Relaxed crystal structures

ZrIrPt2 (P4/mmm), relaxed in r2SCAN:
{"group": "P4/mmm", "cell": {"a": 3.966, "c": 4.054}, "sites": [["Zr", "1a", 0, 0, 0], ["Ir", "1c", 0.5, 0.5, 0], ["Pt", "2e", 0, 0.5, 0.5]]}

ZrPd2Pt (Cmcm), relaxed in r2SCAN:
{"group": "Cmcm", "cell": {"a": 5.638, "b": 9.831, "c": 9.289}, "sites": [["Zr", "4a", 0, 0, 0], ["Zr", "4c", 0, 0.3381, 0.25], ["Pt", "4b", 0, 0.5, 0], ["Pt", "4c", 0, 0.8336, 0.25], ["Pd", "8d", 0.25, 0.25, 0], ["Pd", "8g", 0.2543, 0.0885, 0.25]]}

ZrRuIr2 (P4/mmm), relaxed in r2SCAN:
{"group": "P4/mmm", "cell": {"a": 3.953, "c": 3.942}, "sites": [["Zr", "1a", 0, 0, 0], ["Ru", "1c", 0.5, 0.5, 0], ["Ir", "2e", 0, 0.5, 0.5]]}

ZrIr2Pt (P4/mmm), relaxed in r2SCAN:
{"group": "P4/mmm", "cell": {"a": 3.998, "c": 3.919}, "sites": [["Zr", "1a", 0, 0, 0], ["Pt", "1c", 0.5, 0.5, 0], ["Ir", "2e", 0, 0.5, 0.5]]}

Ru2ZrAl (P4/mmm), relaxed in r2SCAN:
{"group": "P4/mmm", "cell": {"a": 4.378, "c": 3.189}, "sites": [["Zr", "1a", 0, 0, 0], ["Al", "1c", 0.5, 0.5, 0], ["Ru", "2e", 0, 0.5, 0.5]]}

Ir2ZrAl (P4/mmm), relaxed in r2SCAN:
{"group": "P4/mmm", "cell": {"a": 4.222, "c": 3.542}, "sites": [["Zr", "1a", 0, 0, 0], ["Al", "1c", 0.5, 0.5, 0], ["Ir", "2e", 0, 0.5, 0.5]]}

ZrIr2Zn (P4/mmm), relaxed in HSEsol:
{"group": "P4/mmm", "cell": {"a": 4.175, "c": 3.458}, "sites": [["Zr", "1a", 0, 0, 0], ["Zn", "1c", 0.5, 0.5, 0], ["Ir", "2e", 0, 0.5, 0.5]]}

ZrIr2Zn (P4/mmm), relaxed in r2SCAN:
{"group": "P4/mmm", "cell": {"a": 4.179, "c": 3.551}, "sites": [["Zr", "1a", 0, 0, 0], ["Zn", "1c", 0.5, 0.5, 0], ["Ir", "2e", 0, 0.5, 0.5]]}

Zr2Ir4ZnAl (I4/mmm), relaxed in r2SCAN:
{"group": "I4/mmm", "cell": {"a": 5.967, "c": 7.038}, "sites": [["Al", "2a", 0, 0, 0], ["Zn", "2b", 0, 0, 0.5], ["Zr", "4c", 0, 0.5, 0], ["Ir", "8f", 0.25, 0.25, 0.25]]}

ScZrIr2 (P4/mmm), relaxed in HSEsol:
{"group": "P4/mmm", "cell": {"a": 4.377, "c": 3.492}, "sites": [["Zr", "1a", 0, 0, 0], ["Sc", "1c", 0.5, 0.5, 0], ["Ir", "2e", 0, 0.5, 0.5]]}

ZrTaRu2 (P4/mmm), relaxed in HSEsol:
{"group": "P4/mmm", "cell": {"a": 4.503, "c": 3.145}, "sites": [["Zr", "1a", 0, 0, 0], ["Ta", "1c", 0.5, 0.5, 0], ["Ru", "2e", 0, 0.5, 0.5]]}

ZrTaRu2 (P4/mmm), relaxed in r2SCAN:
{"group": "P4/mmm", "cell": {"a": 4.554, "c": 3.171}, "sites": [["Zr", "1a", 0, 0, 0], ["Ta", "1c", 0.5, 0.5, 0], ["Ru", "2e", 0, 0.5, 0.5]]}

ZrRuIrGa (Pmmm), relaxed in HSEsol:
{"group": "Pmmm", "cell": {"a": 4.276, "b": 4.289, "c": 3.276}, "sites": [["Zr", "1a", 0, 0, 0], ["Ga", "1f", 0.5, 0.5, 0], ["Ru", "1d", 0.5, 0, 0.5], ["Ir", "1g", 0, 0.5, 0.5]]}

Ru2ZrGa (P4/mmm), relaxed in r2SCAN:
{"group": "P4/mmm", "cell": {"a": 4.347, "c": 3.231}, "sites": [["Zr", "1a", 0, 0, 0], ["Ga", "1c", 0.5, 0.5, 0], ["Ru", "2e", 0, 0.5, 0.5]]}

ZrIr2Zn (Cmcm), relaxed in r2SCAN:
{"group": "Cmcm", "cell": {"a": 5.909, "b": 9.181, "c": 4.588}, "sites": [["Zr", "4c", 0, 0.3549, 0.25], ["Zn", "4c", 0, 0.8497, 0.25], ["Ir", "8g", 0.2396, 0.0987, 0.25]]}

ZrIr2Zn (C2/m), relaxed in r2SCAN:
{"group": "C2/m", "cell": {"a": 9.159, "b": 5.93, "c": 4.62, "beta": 96.47}, "sites": [["Zr", "4i", 0.3602, 0, 0.2366], ["Zn", "4i", 0.8615, 0, 0.2564], ["Ir", "8j", 0.1094, 0.2427, 0.2543]]}
